Relaxed surfaces of TiS2 (C2/m)

Miller indices refer to the conventional cell with roughly a = 17.1 Å, b = 3.4 Å, c = 17.7 Å, beta = 96.6°. A slab's termination, or an adsorbate's site, needn't be the most stable one. Unless it was free, the lattice is the bulk crystal's, which may come from another functional.

A (20-1) slab (28 S and 14 Ti atoms), relaxed in r2SCAN+rVV10:
42
Lattice="3.4111 0 0 1.7056 18.4957 0 0 0 31.5197" pbc="T T F"
S 3.411 13.048 7.249
S 1.706 15.753 8.676
Ti 1.706 13.342 8.754
S 1.706 10.799 9.263
S 3.411 18.293 10.153
Ti 3.411 15.779 10.374
Ti 3.411 9.743 10.519
S 3.411 13.495 10.6
S 1.706 8.114 11.056
S 3.411 2.355 11.573
Ti 1.706 18.362 11.808
S 1.706 16.033 12.123
S 3.411 10.728 12.545
S 1.706 4.926 12.954
Ti 1.706 2.44 13.233
Ti 1.706 9.067 13.311
S 1.706 0.123 13.577
S 3.411 7.674 14.069
Ti 3.411 5.044 14.603
S 3.411 2.756 14.985
S 1.706 10.451 15.338
S 1.706 5.629 16.182
S 3.411 13.325 16.534
Ti 3.411 11.037 16.917
S 3.411 8.407 17.451
S 1.706 15.957 17.943
Ti 1.706 7.013 18.209
Ti 1.706 13.641 18.287
S 1.706 11.155 18.565
S 3.411 5.352 18.975
S 1.706 0.048 19.397
Ti 3.411 16.215 19.712
S 3.411 13.726 19.946
S 1.706 7.967 20.464
S 3.411 2.586 20.92
Ti 3.411 6.338 21.001
Ti 3.411 0.302 21.146
S 1.706 16.284 21.367
S 1.706 5.282 22.256
S 1.706 0.328 22.844
Ti 1.706 2.739 22.766
S 3.411 3.032 24.271

A (201) slab (28 S and 14 Ti atoms), relaxed in r2SCAN+rVV10:
42
Lattice="3.4111 0 0 -1.7056 20.9549 0 0 0 27.7598" pbc="T T F"
S 1.706 5.576 7.409
S 1.706 20.762 7.982
Ti 1.706 1.216 8.904
S 0 2.849 8.859
Ti 0 5.452 8.94
S 0 18.195 9.222
S 0 7.733 9.692
S 1.706 15.531 10.217
Ti 1.706 19.542 10.168
S 1.706 4.963 10.709
S 1.706 0.223 10.972
S 0 12.733 11.007
Ti 1.706 7.167 11.301
Ti 0 16.801 11.302
S 1.706 9.8 11.83
Ti 1.706 13.961 12.159
S 1.706 18.34 12.2
Ti 0 11.084 12.815
S 0 6.906 12.973
S 0 15.409 13.201
S 1.706 4.041 13.822
S 1.706 12.467 13.938
S 0 1.099 14.559
S 0 9.602 14.787
Ti 0 5.425 14.945
Ti 1.706 2.547 15.601
S 0 19.124 15.56
S 1.706 6.708 15.93
Ti 1.706 9.341 16.459
Ti 1.706 20.662 16.458
S 0 3.776 16.753
S 1.706 16.285 16.788
S 1.706 11.545 17.051
S 1.706 0.978 17.543
Ti 0 17.921 17.592
S 0 8.775 18.068
S 1.706 19.268 18.538
Ti 0 11.056 18.82
S 0 13.659 18.901
Ti 1.706 15.292 18.856
S 0 16.701 19.778
S 1.706 10.933 20.351

A (001) slab (14 S and 7 Ti atoms), relaxed in r2SCAN+rVV10 with the first 9 atoms held:
21
Lattice="3.4111 0 0 -1.7056 8.302 0 0 0 31.6114" pbc="T T F"
Ti 0 1.224 11.887
S 0 7.947 12.558
S 0 2.188 14.067
Ti 1.706 0.605 14.759
S 1.706 7.329 15.429
S 1.706 1.583 16.974
Ti 0 0 17.645
S 0 6.719 18.316
S 0 0.973 19.861
S 1.706 5.976 7.441
S 0 2.943 7.9
Ti 1.706 4.054 8.944
Ti 0 6.899 8.868
S 0 0.068 9.618
S 0 5.284 10.39
S 1.706 2.609 10.996
Ti 0 7.728 20.539
S 1.706 6.03 21.129
S 1.706 0.27 22.752
Ti 1.706 6.851 23.275
S 0 5.78 24.39

A (314) slab (70 S and 35 Ti atoms), relaxed in r2SCAN+rVV10:
105
Lattice="9.7521 0 0 -5.0802 22.046 0 0 0 28.0596" pbc="T T F"
S -1.762 20.485 7.546
S 3.395 1.899 7.731
S 3.661 5.296 7.991
S 4.107 8.694 8.296
S 3.927 12.153 8.64
S 1.305 15.827 8.848
Ti 3.219 0.182 9.195
S 4.63 15.573 9.213
Ti -2.11 18.992 9.169
S 0.767 12.718 9.264
Ti 3.478 3.513 9.416
S -2.462 13.424 9.43
Ti 2.765 14.088 9.393
S -4.34 19.05 9.627
Ti 3.807 6.863 9.68
Ti -0.516 14.666 9.702
S -1.862 16.784 9.758
Ti 4.142 10.297 9.94
S 1.076 0.288 9.993
S 1.365 3.647 10.303
S 1.708 7.002 10.61
Ti 5.549 16.84 10.789
S -1.293 20.318 10.8
S 4.117 1.596 10.896
S 2.103 10.351 10.966
S 4.461 4.956 11.123
S 4.77 8.317 11.403
S -1.026 11.035 11.538
Ti 0.9 12.448 11.616
Ti -3.624 20.385 11.574
S 5.373 11.574 11.727
Ti -2.498 12.946 11.656
S 2.887 13.809 11.651
Ti 1.863 1.757 11.806
S 3.448 17.199 11.938
S -0.454 14.419 11.956
Ti 2.277 5.091 12.112
Ti 2.629 8.456 12.336
S 6.033 15.071 12.333
S 3.888 20.571 12.268
S -0.386 1.909 12.597
S -3.237 18.412 12.789
S -0.024 5.294 12.927
S -2.809 21.889 13.234
S 0.462 8.723 13.408
Ti 3.944 15.268 13.408
S 2.655 3.213 13.514
Ti 4.352 18.596 13.657
S 3.012 6.573 13.779
S 6.975 9.339 13.913
Ti -0.906 10.821 13.924
S 1.119 12.091 13.944
Ti 0 0 14.03
S 3.553 9.955 14.115
Ti 5.578 11.225 14.136
S -2.303 12.707 14.147
S 1.66 15.473 14.281
Ti 0.32 3.45 14.403
S 2.017 18.833 14.546
Ti 0.728 6.778 14.652
S 4.21 13.323 14.652
S 7.481 0.157 14.826
S 4.696 16.752 15.133
S 7.909 3.634 15.27
S 5.058 20.137 15.462
S -1.361 6.975 15.727
Ti 2.043 13.59 15.724
S 0.784 1.475 15.791
Ti 2.395 16.955 15.948
S 1.224 4.847 16.121
S 5.126 7.627 16.103
S -0.701 10.472 16.333
Ti 2.809 20.289 16.254
S 1.785 8.237 16.409
Ti 7.17 9.1 16.404
Ti 3.772 9.598 16.443
Ti 8.296 1.661 16.485
S 5.698 11.011 16.521
S -0.099 13.729 16.657
S 0.211 17.09 16.937
S 2.569 11.695 17.093
S 0.555 20.45 17.164
S 5.965 1.728 17.26
Ti -0.877 5.206 17.27
S 2.964 15.043 17.449
S 3.307 18.399 17.757
Ti 0.53 11.749 18.12
S 3.596 21.758 18.067
S 6.534 5.262 18.301
S 9.012 2.996 18.432
Ti 5.188 7.38 18.357
Ti 0.865 15.183 18.38
S 7.134 8.622 18.63
Ti 1.194 18.533 18.644
Ti 1.907 7.958 18.667
S 0.042 6.473 18.846
S 3.905 9.328 18.795
Ti 6.782 3.054 18.891
Ti 1.453 21.864 18.865
S 3.367 6.219 19.212
S 0.745 9.893 19.419
S 0.565 13.352 19.763
S 1.011 16.75 20.069
S 1.277 20.147 20.328
S 6.434 1.561 20.514
